Relaxed structures from a DFT study of CHF3 adsorbed on α-cristobalite SiO2(101) with 4.9 Si-CH3 per nm²

They can include metastable forms and reference structures, such as a clean host or a free molecule. Learned potentials proposed many of the starting structures, and made any amorphous part.

A slab (C9F3H33O56Si32), relaxed in r2SCAN+rVV10 with the first 40 atoms held:
133
Lattice="12.8567 0 0 -2.0524 12.6918 0 0 0 26" pbc="T T F"
H 7.08 2.814 5
H 3.353 5.987 5
H -0.375 9.16 5
H 8.755 12.333 5
H 1.73 0.184 5.474
H 10.859 3.357 5.474
H 7.132 6.53 5.474
H 3.405 9.703 5.474
O 5.86 1.102 6.332
O 2.133 4.275 6.332
O 11.262 7.448 6.332
O 7.535 10.621 6.332
Si 6.589 2.542 6.355
Si 2.862 5.715 6.355
Si -0.866 8.888 6.355
Si 8.264 12.061 6.355
Si 2.254 0.294 6.843
O 9.267 0.518 6.773
Si 11.383 3.467 6.843
O 5.539 3.691 6.773
Si 7.656 6.64 6.843
O 1.812 6.864 6.773
Si 3.929 9.813 6.843
O 10.941 10.037 6.773
O 0 2.816 6.898
O 9.129 5.989 6.898
O 5.402 9.162 6.898
O 1.675 12.335 6.898
Si 5.232 0.017 7.345
O 2.383 1.84 7.29
Si 1.505 3.19 7.345
O 11.512 5.013 7.29
Si 10.634 6.363 7.345
O 7.785 8.186 7.29
Si 6.907 9.536 7.345
O 4.058 11.358 7.29
O 7.806 2.577 7.414
O 4.078 5.75 7.414
O 0.351 8.923 7.414
O 9.48 12.096 7.414
Si 9.102 1.72 7.84
Si 5.375 4.892 7.841
Si 1.649 8.065 7.84
Si 10.778 11.24 7.841
O 10.408 2.671 7.866
O 6.68 5.846 7.865
O 2.953 9.018 7.865
O -0.773 12.191 7.866
O 5.279 0.635 8.842
O 1.544 3.806 8.843
O 10.682 6.979 8.841
O 6.953 10.151 8.842
O 8.884 1.115 9.317
O 5.164 4.29 9.32
O 1.437 7.461 9.318
O 10.567 10.65 9.327
Si 4.765 0.338 10.343
Si 1.037 3.506 10.346
Si 10.166 6.684 10.341
Si 6.438 9.86 10.343
O 1.979 11.592 10.345
O 0.32 2.06 10.356
O 9.422 5.254 10.354
O 5.704 8.424 10.361
O 11.021 0.583 10.777
Si 9.552 1.255 10.778
O 3.717 1.479 10.796
O 7.296 3.75 10.794
Si 5.829 4.423 10.785
O -0.018 4.639 10.807
O 3.572 6.925 10.792
Si 2.102 7.591 10.782
O 9.124 7.835 10.784
O -0.16 10.112 10.807
Si -1.629 10.774 10.791
O 5.396 11.007 10.79
O 9.705 2.802 11.223
O 5.978 5.97 11.235
O 2.244 9.139 11.235
Si 12.495 0.969 11.343
Si 8.78 4.134 11.336
Si 5.055 7.305 11.341
Si 1.336 10.481 11.336
O -1.502 12.311 11.291
O 5.983 0.371 11.409
O 2.262 3.55 11.404
O 11.387 6.718 11.403
O 7.663 9.898 11.403
O 8.603 0.49 11.832
O 4.876 3.653 11.834
O 1.15 6.817 11.827
O 10.277 9.997 11.844
Si 3.567 2.696 11.865
Si -0.163 5.865 11.866
Si 8.963 9.037 11.863
Si 5.245 12.219 11.864
C 12.345 1.599 13.068
H 11.727 2.499 13.053
C 8.685 4.71 13.086
C 4.953 7.884 13.089
C 1.259 11.079 13.077
H 7.844 5.397 13.2
H 4.136 8.601 13.19
H 0.545 11.901 13.152
H 9.586 5.232 13.409
H 5.868 8.373 13.428
H 2.219 11.451 13.436
H 0.444 1.855 13.526
C 3.389 2.095 13.596
C -0.336 5.29 13.606
C 8.779 8.419 13.586
C 5.087 11.607 13.592
H 11.841 0.872 13.708
H 2.562 1.397 13.721
H 7.99 7.672 13.671
H 0.933 10.28 13.748
H 4.305 10.857 13.704
H 8.52 3.864 13.756
H 11.669 4.627 13.754
H 4.747 7.044 13.756
H 11.023 11.242 13.755
H 4.305 1.585 13.903
H 0.565 4.75 13.907
H 9.713 7.96 13.916
H 6.031 11.153 13.903
H 3.231 2.934 14.277
H -0.451 6.146 14.274
H 8.549 9.236 14.273
H 4.874 12.431 14.277
C 11.014 11.214 14.845
F -1.404 10.03 15.293
F 9.768 11.399 15.31
F -1.062 12.173 15.363

A slab (C9F3H33O56Si32), relaxed in r2SCAN+rVV10 with the first 40 atoms held:
133
Lattice="12.8567 0 0 -2.0524 12.6918 0 0 0 26" pbc="T T F"
H 7.08 2.814 5
H 3.353 5.987 5
H -0.375 9.16 5
H 8.755 12.333 5
H 1.73 0.184 5.474
H 10.859 3.357 5.474
H 7.132 6.53 5.474
H 3.405 9.703 5.474
O 5.86 1.102 6.332
O 2.133 4.275 6.332
O 11.262 7.448 6.332
O 7.535 10.621 6.332
Si 6.589 2.542 6.355
Si 2.862 5.715 6.355
Si -0.866 8.888 6.355
Si 8.264 12.061 6.355
Si 2.254 0.294 6.843
O 9.267 0.518 6.773
Si 11.383 3.467 6.843
O 5.539 3.691 6.773
Si 7.656 6.64 6.843
O 1.812 6.864 6.773
Si 3.929 9.813 6.843
O 10.941 10.037 6.773
O 0 2.816 6.898
O 9.129 5.989 6.898
O 5.402 9.162 6.898
O 1.675 12.335 6.898
Si 5.232 0.017 7.345
O 2.383 1.84 7.29
Si 1.505 3.19 7.345
O 11.512 5.013 7.29
Si 10.634 6.363 7.345
O 7.785 8.186 7.29
Si 6.907 9.536 7.345
O 4.058 11.358 7.29
O 7.806 2.577 7.414
O 4.078 5.75 7.414
O 0.351 8.923 7.414
O 9.48 12.096 7.414
Si 9.103 1.721 7.84
Si 5.375 4.893 7.84
Si 1.648 8.065 7.841
Si 10.778 11.238 7.84
O 10.409 2.672 7.867
O 6.681 5.844 7.865
O 2.953 9.018 7.865
O -0.774 12.191 7.865
O 5.278 0.632 8.842
O 1.551 3.807 8.842
O 10.672 6.979 8.843
O 6.956 10.152 8.841
O 8.892 1.131 9.327
O 5.156 4.288 9.316
O 1.436 7.463 9.32
O 10.566 10.634 9.318
Si 4.762 0.343 10.343
O 0.301 2.075 10.346
Si 1.036 3.512 10.342
Si 10.165 6.68 10.346
Si 6.437 9.859 10.34
O 9.446 5.234 10.356
O 5.691 8.429 10.353
O 1.972 11.6 10.361
O 11.02 0.594 10.81
Si 9.55 1.256 10.792
O 3.721 1.492 10.787
O 7.292 3.756 10.778
Si 5.824 4.43 10.778
O -0.011 4.655 10.794
O 3.567 6.923 10.796
Si 2.1 7.598 10.785
O 9.111 7.814 10.805
O -0.158 10.098 10.795
Si -1.627 10.766 10.783
O 5.396 11.011 10.779
O 5.978 5.978 11.221
O 2.249 9.146 11.233
O -1.485 12.313 11.234
Si 12.516 0.964 11.337
O 9.677 2.793 11.292
Si 8.766 4.143 11.343
Si 5.051 7.309 11.336
Si 1.326 10.48 11.341
O 5.985 0.38 11.404
O 2.253 3.545 11.41
O 11.388 6.723 11.404
O 7.656 9.891 11.403
O 8.599 0.479 11.844
O 4.872 3.667 11.833
O 1.146 6.83 11.834
O 10.276 9.993 11.827
Si 3.568 2.702 11.863
Si -0.162 5.871 11.864
Si 8.964 9.039 11.866
Si 5.233 12.21 11.861
C 12.441 1.562 13.078
C 8.618 4.772 13.069
H 7.999 5.671 13.057
C 4.958 7.883 13.086
C 1.227 11.058 13.089
H 11.728 2.385 13.152
H 4.112 8.562 13.205
H 0.405 11.769 13.194
H 0.545 1.933 13.436
H 5.856 8.413 13.406
H 2.14 11.552 13.425
H 9.575 5.029 13.525
C 3.412 2.087 13.591
C -0.338 5.269 13.595
C 8.791 8.462 13.604
C 5.047 11.586 13.581
H 12.115 0.764 13.749
H 2.632 1.335 13.702
H 9.351 1.736 13.739
H 8.116 4.044 13.71
H 11.692 4.572 13.721
H 4.261 10.835 13.66
H 4.804 7.035 13.757
H 7.941 7.798 13.752
H 1.028 10.217 13.757
H 4.358 1.637 13.901
H 0.578 4.758 13.901
H 9.693 7.925 13.906
H 5.982 11.128 13.913
H 3.196 2.91 14.275
H -0.494 6.108 14.276
H 8.674 9.318 14.273
H 4.812 12.399 14.271
C 9.327 1.686 14.827
F 9.756 0.491 15.257
F 8.075 1.866 15.279
F 10.105 2.631 15.375

A slab (C9F3H33O56Si32), relaxed in r2SCAN+rVV10 with the first 40 atoms held:
133
Lattice="12.8567 0 0 -2.0524 12.6918 0 0 0 26" pbc="T T F"
H 7.08 2.814 5
H 3.353 5.987 5
H -0.375 9.16 5
H 8.755 12.333 5
H 1.73 0.184 5.474
H 10.859 3.357 5.474
H 7.132 6.53 5.474
H 3.405 9.703 5.474
O 5.86 1.102 6.332
O 2.133 4.275 6.332
O 11.262 7.448 6.332
O 7.535 10.621 6.332
Si 6.589 2.542 6.355
Si 2.862 5.715 6.355
Si -0.866 8.888 6.355
Si 8.264 12.061 6.355
Si 2.254 0.294 6.843
O 9.267 0.518 6.773
Si 11.383 3.467 6.843
O 5.539 3.691 6.773
Si 7.656 6.64 6.843
O 1.812 6.864 6.773
Si 3.929 9.813 6.843
O 10.941 10.037 6.773
O 0 2.816 6.898
O 9.129 5.989 6.898
O 5.402 9.162 6.898
O 1.675 12.335 6.898
Si 5.232 0.017 7.345
O 2.383 1.84 7.29
Si 1.505 3.19 7.345
O 11.512 5.013 7.29
Si 10.634 6.363 7.345
O 7.785 8.186 7.29
Si 6.907 9.536 7.345
O 4.058 11.358 7.29
O 7.806 2.577 7.414
O 4.078 5.75 7.414
O 0.351 8.923 7.414
O 9.48 12.096 7.414
Si 9.103 1.721 7.841
Si 5.375 4.893 7.84
Si 1.648 8.065 7.841
Si 10.778 11.238 7.84
O 10.409 2.672 7.867
O 6.681 5.844 7.865
O 2.953 9.018 7.865
O -0.774 12.191 7.865
O 5.279 0.631 8.842
O 1.552 3.807 8.842
O 10.673 6.979 8.843
O 6.956 10.152 8.841
O 8.892 1.131 9.327
O 5.157 4.289 9.317
O 1.437 7.463 9.32
O 10.566 10.634 9.318
Si 4.762 0.344 10.343
O 0.301 2.077 10.348
Si 1.036 3.514 10.343
Si 10.166 6.681 10.346
Si 6.437 9.86 10.34
O 9.446 5.236 10.358
O 5.691 8.431 10.354
O 1.972 11.602 10.363
O 11.021 0.594 10.81
Si 9.551 1.257 10.792
O 3.722 1.494 10.787
O 7.293 3.757 10.778
Si 5.824 4.431 10.778
O -0.009 4.657 10.793
O 3.568 6.924 10.796
Si 2.101 7.598 10.785
O 9.112 7.816 10.805
O -0.157 10.099 10.794
Si -1.626 10.766 10.783
O 5.398 11.013 10.78
O 5.979 5.979 11.22
O 2.251 9.147 11.233
O -1.483 12.314 11.232
Si 12.516 0.964 11.337
O 9.679 2.794 11.291
Si 8.766 4.144 11.344
Si 5.052 7.309 11.336
Si 1.327 10.48 11.341
O 5.986 0.382 11.404
O 2.254 3.546 11.41
O 11.389 6.725 11.405
O 7.657 9.892 11.404
O 8.6 0.482 11.845
O 4.873 3.669 11.833
O 1.147 6.832 11.835
O 10.276 9.995 11.828
Si 3.569 2.703 11.863
Si -0.161 5.872 11.864
Si 8.965 9.041 11.866
Si 5.234 12.212 11.861
C 12.441 1.558 13.079
C 8.617 4.771 13.07
H 7.999 5.67 13.059
C 4.96 7.884 13.086
C 1.227 11.057 13.09
H 11.728 2.381 13.156
H 4.115 8.564 13.205
H 0.405 11.768 13.195
H 0.545 1.928 13.439
H 5.859 8.412 13.406
H 2.14 11.55 13.427
H 9.573 5.026 13.527
C 3.414 2.088 13.59
C -0.337 5.269 13.594
C 8.793 8.463 13.604
C 5.05 11.59 13.583
H 12.115 0.758 13.748
H 2.634 1.335 13.701
H 9.346 1.729 13.748
H 8.113 4.042 13.709
H 11.692 4.571 13.719
H 4.263 10.841 13.664
H 4.804 7.035 13.757
H 7.943 7.797 13.752
H 1.027 10.215 13.757
H 4.36 1.636 13.9
H 0.578 4.757 13.9
H 9.695 7.926 13.905
H 5.985 11.131 13.913
H 3.198 2.91 14.276
H -0.494 6.107 14.276
H 8.675 9.318 14.274
H 4.818 12.404 14.272
C 9.331 1.694 14.837
F 9.763 0.505 15.28
F 8.082 1.88 15.297
F 10.112 2.647 15.366

A slab (C9F3H33O56Si32), relaxed in r2SCAN+rVV10 with the first 40 atoms held:
133
Lattice="12.8567 0 0 -2.0524 12.6918 0 0 0 26" pbc="T T F"
H 7.08 2.814 5
H 3.353 5.987 5
H -0.375 9.16 5
H 8.755 12.333 5
H 1.73 0.184 5.474
H 10.859 3.357 5.474
H 7.132 6.53 5.474
H 3.405 9.703 5.474
O 5.86 1.102 6.332
O 2.133 4.275 6.332
O 11.262 7.448 6.332
O 7.535 10.621 6.332
Si 6.589 2.542 6.355
Si 2.862 5.715 6.355
Si -0.866 8.888 6.355
Si 8.264 12.061 6.355
Si 2.254 0.294 6.843
O 9.267 0.518 6.773
Si 11.383 3.467 6.843
O 5.539 3.691 6.773
Si 7.656 6.64 6.843
O 1.812 6.864 6.773
Si 3.929 9.813 6.843
O 10.941 10.037 6.773
O 0 2.816 6.898
O 9.129 5.989 6.898
O 5.402 9.162 6.898
O 1.675 12.335 6.898
Si 5.232 0.017 7.345
O 2.383 1.84 7.29
Si 1.505 3.19 7.345
O 11.512 5.013 7.29
Si 10.634 6.363 7.345
O 7.785 8.186 7.29
Si 6.907 9.536 7.345
O 4.058 11.358 7.29
O 7.806 2.577 7.414
O 4.078 5.75 7.414
O 0.351 8.923 7.414
O 9.48 12.096 7.414
Si 9.102 1.72 7.84
Si 5.375 4.892 7.841
Si 1.649 8.065 7.84
Si 10.778 11.24 7.84
O 10.408 2.671 7.866
O 6.68 5.845 7.865
O 2.953 9.018 7.865
O -0.773 12.191 7.866
O 5.279 0.634 8.842
O 1.543 3.806 8.843
O 10.683 6.979 8.841
O 6.953 10.151 8.842
O 8.883 1.115 9.316
O 5.164 4.29 9.32
O 1.437 7.461 9.318
O 10.567 10.652 9.328
Si 4.763 0.34 10.343
Si 1.035 3.508 10.346
Si 10.163 6.686 10.34
Si 6.436 9.862 10.343
O 1.975 11.596 10.347
O 0.318 2.061 10.355
O 9.417 5.257 10.352
O 5.697 8.428 10.361
O 11.019 0.584 10.778
Si 9.551 1.258 10.778
O 3.717 1.484 10.793
O 7.293 3.751 10.796
Si 5.827 4.426 10.785
O -0.019 4.641 10.806
O 3.569 6.925 10.796
Si 2.1 7.593 10.783
O 9.123 7.839 10.779
O -0.162 10.114 10.812
Si -1.632 10.776 10.793
O 5.396 11.013 10.787
O 9.705 2.805 11.221
O 5.977 5.974 11.233
O 2.242 9.141 11.233
Si 12.493 0.972 11.343
Si 8.778 4.136 11.336
Si 5.053 7.308 11.341
Si 1.334 10.483 11.338
O -1.506 12.312 11.295
O 5.981 0.373 11.41
O 2.258 3.551 11.405
O 11.383 6.717 11.403
O 7.659 9.899 11.404
O 8.6 0.495 11.833
O 4.873 3.66 11.835
O 1.145 6.821 11.827
O 10.273 9.998 11.844
Si 3.565 2.699 11.864
Si -0.166 5.867 11.866
Si 8.959 9.037 11.861
Si 5.244 12.221 11.863
H 11.73 2.509 13.049
C 12.344 1.607 13.067
C 8.686 4.711 13.086
C 4.955 7.886 13.09
C 1.261 11.081 13.079
H 7.839 5.39 13.205
H 4.132 8.596 13.195
H 0.55 11.905 13.155
H 9.584 5.24 13.406
H 5.867 8.38 13.425
H 2.223 11.45 13.437
H 0.443 1.86 13.525
C 3.39 2.096 13.594
C -0.338 5.292 13.605
C 8.773 8.413 13.582
C 5.088 11.606 13.591
H 11.835 0.885 13.709
H 2.561 1.4 13.72
H 7.988 7.661 13.659
H 4.309 10.853 13.702
H 11.028 11.291 13.725
H 8.532 3.862 13.757
H 11.667 4.629 13.756
H 4.757 7.044 13.758
H 0.934 10.283 13.75
H 4.305 1.583 13.9
H 0.563 4.753 13.907
H 9.708 7.957 13.915
H 6.034 11.157 13.901
H 3.235 2.935 14.276
H -0.453 6.149 14.273
H 8.535 9.226 14.271
H 4.871 12.429 14.276
C 10.992 11.225 14.812
F -1.443 10.023 15.229
F 9.736 11.401 15.253
F -1.091 12.16 15.382
